Relaxed structures from a DFT study of SiClI2 adsorbed on Co/Si-terminated CoSi(100)

They can include metastable forms and reference structures, such as a clean host or a free molecule. Learned potentials proposed many of the starting structures, and made any amorphous part.

A slab (ClCo48I2Si49), relaxed in rev-vdW-DF2 with the first 48 atoms held:
100
Lattice="12.4992 0 0 -3.1248 9.3744 0 0 0 25" pbc="T T F"
Co 0 2.219 6
Co 6.25 2.219 6
Co 3.125 5.344 6
Co 9.374 5.344 6
Co 0 8.469 6
Co 6.25 8.469 6
Si 0.983 0 6.055
Si 7.232 0 6.055
Si 4.107 3.125 6.055
Si 10.357 3.125 6.055
Si 0.983 6.25 6.055
Si 7.232 6.25 6.055
Si 4.687 0.58 6.874
Si 10.937 0.58 6.874
Co 2.468 1.562 6.929
Co 8.718 1.562 6.929
Si 1.562 3.704 6.874
Si 7.812 3.704 6.874
Co -0.657 4.687 6.929
Co 5.593 4.687 6.929
Si -1.562 6.829 6.874
Si 4.687 6.829 6.874
Co 2.468 7.812 6.929
Co 8.718 7.812 6.929
Co 4.687 2.468 8.21
Co 10.937 2.468 8.21
Co 1.562 5.593 8.21
Co 7.812 5.593 8.21
Co -1.562 8.718 8.21
Co 4.687 8.718 8.21
Si 0.58 1.562 8.264
Si 6.829 1.562 8.264
Si 3.704 4.687 8.264
Si 9.954 4.687 8.264
Si 0.58 7.812 8.264
Si 6.829 7.812 8.264
Co 5.344 0 9.139
Co 11.594 0 9.139
Si 3.125 0.983 9.084
Si 9.374 0.983 9.084
Co 2.219 3.125 9.139
Co 8.469 3.125 9.139
Si 0 4.107 9.084
Si 6.25 4.107 9.084
Co -0.906 6.25 9.139
Co 5.344 6.25 9.139
Si 3.125 7.232 9.084
Si 9.374 7.232 9.084
Co 0.01 2.234 10.421
Co 6.265 2.211 10.43
Co 3.137 5.332 10.428
Co 9.384 5.344 10.431
Co 0.027 8.466 10.419
Co 6.256 8.465 10.421
Si 0.989 0.009 10.458
Si 4.109 3.127 10.493
Si 10.359 3.134 10.496
Si 0.991 6.239 10.49
Si 7.226 6.245 10.498
Si 4.114 9.365 10.502
Si 4.715 0.559 11.291
Si 10.942 0.575 11.302
Co 8.744 1.529 11.327
Co 2.482 1.554 11.31
Si 1.58 3.693 11.336
Si 7.819 3.682 11.31
Co 5.606 4.651 11.32
Si -1.551 6.821 11.303
Si 4.694 6.807 11.31
Co 2.498 7.769 11.308
Co 8.705 7.815 11.306
Co -0.658 4.703 11.351
Co -1.524 8.729 12.538
Co 4.726 2.469 12.606
Co 10.974 2.483 12.617
Co 1.596 5.596 12.624
Co 7.851 5.597 12.619
Co 4.749 8.728 12.631
Si 0.578 1.542 12.74
Si 9.979 4.649 12.846
Si 0.599 7.762 12.813
Si 6.853 1.528 12.851
Si 3.708 4.616 12.908
Si 6.866 7.796 12.9
Si 3.239 0.874 13.421
Co 8.463 3.048 13.429
Co 5.329 6.18 13.406
Si 9.412 7.172 13.392
Co 2.212 9.294 13.398
Si 9.507 0.925 13.494
Co 2.168 2.97 13.517
Si 6.335 4.049 13.472
Si 0.058 4.093 13.492
Si 3.222 7.169 13.47
Co 8.556 9.283 13.503
Co -0.963 6.224 13.556
Si -3.008 9.285 15.475
I 1.802 2.086 15.978
I -1.189 7.177 15.971
Cl 8.577 9.232 17.356

A slab (ClCo48I2Si49), relaxed in rev-vdW-DF2 with the first 48 atoms held:
100
Lattice="12.4992 0 0 -3.1248 9.3744 0 0 0 25" pbc="T T F"
Co 0 2.219 6
Co 6.25 2.219 6
Co 3.125 5.344 6
Co 9.374 5.344 6
Co 0 8.469 6
Co 6.25 8.469 6
Si 0.983 0 6.055
Si 7.232 0 6.055
Si 4.107 3.125 6.055
Si 10.357 3.125 6.055
Si 0.983 6.25 6.055
Si 7.232 6.25 6.055
Si 4.687 0.58 6.874
Si 10.937 0.58 6.874
Co 2.468 1.562 6.929
Co 8.718 1.562 6.929
Si 1.562 3.704 6.874
Si 7.812 3.704 6.874
Co -0.657 4.687 6.929
Co 5.593 4.687 6.929
Si -1.562 6.829 6.874
Si 4.687 6.829 6.874
Co 2.468 7.812 6.929
Co 8.718 7.812 6.929
Co 4.687 2.468 8.21
Co 10.937 2.468 8.21
Co 1.562 5.593 8.21
Co 7.812 5.593 8.21
Co -1.562 8.718 8.21
Co 4.687 8.718 8.21
Si 0.58 1.562 8.264
Si 6.829 1.562 8.264
Si 3.704 4.687 8.264
Si 9.954 4.687 8.264
Si 0.58 7.812 8.264
Si 6.829 7.812 8.264
Co 5.344 0 9.139
Co 11.594 0 9.139
Si 3.125 0.983 9.084
Si 9.374 0.983 9.084
Co 2.219 3.125 9.139
Co 8.469 3.125 9.139
Si 0 4.107 9.084
Si 6.25 4.107 9.084
Co -0.906 6.25 9.139
Co 5.344 6.25 9.139
Si 3.125 7.232 9.084
Si 9.374 7.232 9.084
Co 0.014 2.212 10.417
Co 6.252 2.222 10.425
Co 9.39 5.332 10.421
Co 3.141 5.355 10.433
Co 0.012 8.46 10.432
Co 6.255 8.461 10.436
Si 7.238 0.002 10.485
Si 4.105 3.136 10.489
Si 10.358 3.127 10.483
Si 7.241 6.241 10.489
Si 0.981 6.251 10.489
Si -2.138 9.363 10.49
Si 4.69 0.569 11.32
Si 10.963 0.559 11.28
Co 2.481 1.535 11.297
Co 8.723 1.542 11.333
Si 1.563 3.685 11.3
Si 7.834 3.694 11.317
Co -0.646 4.656 11.313
Co 5.594 4.696 11.335
Si -1.557 6.804 11.307
Si 4.718 6.838 11.314
Co 2.481 7.822 11.328
Co 8.748 7.769 11.3
Co 4.699 2.48 12.616
Co 10.991 2.48 12.581
Co 1.579 5.589 12.6
Co 7.861 5.588 12.607
Co -1.511 8.731 12.619
Si 6.793 1.591 12.725
Co 4.737 8.748 12.697
Si 0.605 1.546 12.837
Si 6.891 7.746 12.836
Si 0.596 7.787 12.843
Si 3.732 4.637 12.851
Si 9.967 4.624 12.899
Si 9.548 0.905 13.423
Si 3.175 0.952 13.448
Co 2.195 3.069 13.415
Co -0.924 6.184 13.412
Si 3.159 7.07 13.361
Co 8.48 9.301 13.384
Co 8.423 3.003 13.495
Si 0.075 4.051 13.477
Si 6.312 4.082 13.468
Co 5.318 6.192 13.512
Si 9.468 7.172 13.473
Co 2.268 9.268 13.55
Si 4.227 9.127 14.889
I 8.298 2.114 15.954
I 5.271 6.946 16.044
Cl 2.266 9.251 15.959

A slab (ClCo48I2Si49), relaxed in rev-vdW-DF2 with the first 48 atoms held:
100
Lattice="12.4992 0 0 -3.1248 9.3744 0 0 0 25" pbc="T T F"
Co 0 2.219 6
Co 6.25 2.219 6
Co 3.125 5.344 6
Co 9.374 5.344 6
Co 0 8.469 6
Co 6.25 8.469 6
Si 0.983 0 6.055
Si 7.232 0 6.055
Si 4.107 3.125 6.055
Si 10.357 3.125 6.055
Si 0.983 6.25 6.055
Si 7.232 6.25 6.055
Si 4.687 0.58 6.874
Si 10.937 0.58 6.874
Co 2.468 1.562 6.929
Co 8.718 1.562 6.929
Si 1.562 3.704 6.874
Si 7.812 3.704 6.874
Co -0.657 4.687 6.929
Co 5.593 4.687 6.929
Si -1.562 6.829 6.874
Si 4.687 6.829 6.874
Co 2.468 7.812 6.929
Co 8.718 7.812 6.929
Co 4.687 2.468 8.21
Co 10.937 2.468 8.21
Co 1.562 5.593 8.21
Co 7.812 5.593 8.21
Co -1.562 8.718 8.21
Co 4.687 8.718 8.21
Si 0.58 1.562 8.264
Si 6.829 1.562 8.264
Si 3.704 4.687 8.264
Si 9.954 4.687 8.264
Si 0.58 7.812 8.264
Si 6.829 7.812 8.264
Co 5.344 0 9.139
Co 11.594 0 9.139
Si 3.125 0.983 9.084
Si 9.374 0.983 9.084
Co 2.219 3.125 9.139
Co 8.469 3.125 9.139
Si 0 4.107 9.084
Si 6.25 4.107 9.084
Co -0.906 6.25 9.139
Co 5.344 6.25 9.139
Si 3.125 7.232 9.084
Si 9.374 7.232 9.084
Co 0.007 2.221 10.439
Co 6.262 2.209 10.423
Co 3.143 5.343 10.419
Co 9.388 5.346 10.432
Co 0.011 8.453 10.432
Co 6.261 8.469 10.428
Si 0.985 0.001 10.488
Si 7.238 0.004 10.487
Si 4.111 3.121 10.48
Si 10.357 3.129 10.498
Si 0.995 6.24 10.477
Si 7.233 6.254 10.486
Si 4.704 0.562 11.321
Si 10.947 0.577 11.331
Co 2.472 1.532 11.297
Co 8.73 1.533 11.315
Si 1.574 3.694 11.292
Si 7.811 3.676 11.305
Co -0.658 4.701 11.346
Co 5.606 4.653 11.307
Si -1.548 6.832 11.303
Si 4.709 6.815 11.299
Co 2.514 7.796 11.313
Co 8.736 7.82 11.31
Co 4.727 2.482 12.59
Co 10.963 2.501 12.627
Co 1.608 5.591 12.6
Co 7.829 5.591 12.595
Co 4.73 8.739 12.615
Si 0.656 7.719 12.71
Co -1.459 8.718 12.685
Si 0.589 1.544 12.836
Si 9.969 4.648 12.84
Si 6.841 7.803 12.839
Si 6.83 1.513 12.88
Si 3.739 4.659 12.856
Si 3.195 1.018 13.435
Co 2.197 3.085 13.407
Co 8.442 3.06 13.424
Co 5.348 6.186 13.4
Si 9.359 7.125 13.376
Si 9.457 0.949 13.471
Si 0.096 4.042 13.452
Si 6.331 4.043 13.473
Si 3.247 7.15 13.468
Co 2.194 9.229 13.5
Co 8.477 9.272 13.512
Co -0.948 6.244 13.555
Si -1.065 8.2 14.912
I 1.407 9.049 15.948
Cl -0.943 6.198 15.951
I 9.203 9.179 16.036
